Relaxed surfaces of ThNb2C3 (Immm)

Miller indices refer to the conventional cell with roughly a = 4.4 Å, b = 3.4 Å, c = 11.2 Å. A slab's termination, or an adsorbate's site, needn't be the most stable one. Unless it was free, the lattice is the bulk crystal's, which may come from another functional.

A (001) slab with Th2 beyond the crystal's formula (C12Nb8Th6), relaxed in PBEsol:
26
Lattice="3.4035 0 0 0 8.6704 0 0 0 26.759" pbc="T T F"
C 1.702 6.503 7.696
Th 0 4.702 7.879
Th 0 8.303 7.879
C 1.702 0.019 9.76
C 1.702 4.316 9.76
Nb 1.702 2.168 9.984
Nb 1.702 6.503 10.017
Nb 0 4.34 11.247
Nb 0 8.665 11.247
C 0 2.168 11.274
C 0 6.503 11.345
C 0 0 13.38
Th 1.702 2.168 13.364
C 0 4.335 13.38
Th 1.702 6.503 13.395
C 0 2.168 15.414
Nb 0 0.005 15.512
Nb 0 4.33 15.512
C 0 6.503 15.485
Nb 1.702 2.168 16.742
Nb 1.702 6.503 16.775
C 1.702 4.354 16.999
C 1.702 8.652 16.999
Th 0 0.367 18.88
Th 0 3.968 18.88
C 1.702 2.168 19.063

A (001) slab with C2Nb2Th2 beyond the crystal's formula (C5Nb4Th3), relaxed in PBEsol:
12
Lattice="3.4035 0 0 0 4.3352 0 0 0 26.759" pbc="T T F"
Th 0 0 7.991
C 1.702 0 9.739
Nb 1.702 2.168 9.998
Nb 0 0 11.256
C 0 2.168 11.317
C 0 0 13.38
Th 1.702 2.168 13.38
C 0 2.168 15.442
Nb 0 0 15.503
Nb 1.702 2.168 16.761
C 1.702 0 17.02
Th 0 0 18.768
